Relaxed crystal structures

Ni5Ga3Al2 (R-3m), relaxed in r2SCAN:
{"group": "R-3m", "cell": {"a": 4.057, "c": 24.902}, "sites": [["Ga", "3a", 0, 0, 0], ["Ga", "6c", 0, 0, 0.2009], ["Al", "6c", 0, 0, 0.3998], ["Ni", "6c", 0, 0, 0.1002], ["Ni", "6c", 0, 0, 0.3002], ["Ni", "3b", 0, 0, 0.5]]}

Ni7Ga7C (P-1), no spin, relaxed in r2SCAN:
{"group": "P-1", "cell": {"a": 5.103, "b": 6.279, "c": 7.005, "alpha": 111.26, "beta": 68.85, "gamma": 76.96}, "sites": [["C", "1a", 0, 0, 0], ["Ga", "2i", 0.0994, 0.0742, 0.2591], ["Ga", "2i", 0.1963, 0.2228, 0.6427], ["Ga", "2i", 0.3588, 0.3617, 0.0762], ["Ga", "1h", 0.5, 0.5, 0.5], ["Ni", "2i", 0.5969, 0.0573, 0.2232], ["Ni", "2i", 0.6677, 0.2353, 0.6526], ["Ni", "2i", 0.8714, 0.3506, 0.072], ["Ni", "1g", 0, 0.5, 0.5]]}

Ni4GaGe3 (P21/m), relaxed in r2SCAN:
{"group": "P2_1/m", "cell": {"a": 10.796, "b": 3.326, "c": 5.895, "beta": 89.88}, "sites": [["Ni", "2e", 0.0039, 0.25, 0.1898], ["Ni", "2e", 0.2496, 0.25, 0.3108], ["Ni", "2e", 0.5005, 0.25, 0.1988], ["Ni", "2e", 0.7565, 0.25, 0.3143], ["Ge", "2e", 0.0942, 0.25, 0.5813], ["Ga", "2e", 0.3465, 0.25, 0.9174], ["Ge", "2e", 0.5972, 0.25, 0.5801], ["Ge", "2e", 0.8415, 0.25, 0.9268]]}

Ni4SnGe3 (P21/m), relaxed in r2SCAN:
{"group": "P2_1/m", "cell": {"a": 10.711, "b": 3.568, "c": 5.963, "beta": 89.98}, "sites": [["Ni", "2e", 0.0042, 0.25, 0.1994], ["Ni", "2e", 0.244, 0.25, 0.3071], ["Ni", "2e", 0.4946, 0.25, 0.2387], ["Ni", "2e", 0.7663, 0.25, 0.3157], ["Ge", "2e", 0.091, 0.25, 0.5875], ["Sn", "2e", 0.3506, 0.25, 0.9072], ["Ge", "2e", 0.6107, 0.25, 0.5871], ["Ge", "2e", 0.8528, 0.25, 0.9131]]}

Ni4SnGe3 (Pmn21), relaxed in r2SCAN:
{"group": "Pmn2_1", "cell": {"a": 3.505, "b": 10.991, "c": 5.863}, "sites": [["Sn", "2a", 0, 0.9731, 0.587], ["Ge", "2a", 0, 0.2322, 0.9112], ["Ge", "2a", 0, 0.4724, 0.584], ["Ge", "2a", 0, 0.7083, 0.9082], ["Ni", "2a", 0, 0.8565, 0.1878], ["Ni", "2a", 0, 0.1497, 0.311], ["Ni", "2a", 0, 0.3842, 0.191], ["Ni", "2a", 0, 0.6216, 0.3012]]}

Ni4SnGe3 (P-6m2), relaxed in r2SCAN:
{"group": "P-6m2", "cell": {"a": 3.685, "c": 9.928}, "sites": [["Sn", "1c", "1/3", "2/3", 0], ["Ge", "2i", "2/3", "1/3", 0.2587], ["Ge", "1d", "1/3", "2/3", 0.5], ["Ni", "2g", 0, 0, 0.137], ["Ni", "2g", 0, 0, 0.3788]]}

Ni4SnGe3 (P21/m), relaxed in r2SCAN:
{"group": "P2_1/m", "cell": {"a": 5.217, "b": 3.583, "c": 12.236, "beta": 90.34}, "sites": [["Ni", "2e", 0.0063, 0.25, 0.0926], ["Ni", "2e", 0.5108, 0.25, 0.1419], ["Ni", "2e", -0.0053, 0.25, 0.6333], ["Ni", "2e", 0.5024, 0.25, 0.6634], ["Ge", "2e", 0.2089, 0.25, 0.2798], ["Sn", "2e", 0.7274, 0.25, 0.4582], ["Ge", "2e", 0.1979, 0.25, 0.8069], ["Ge", "2e", 0.6946, 0.25, 0.9561]]}
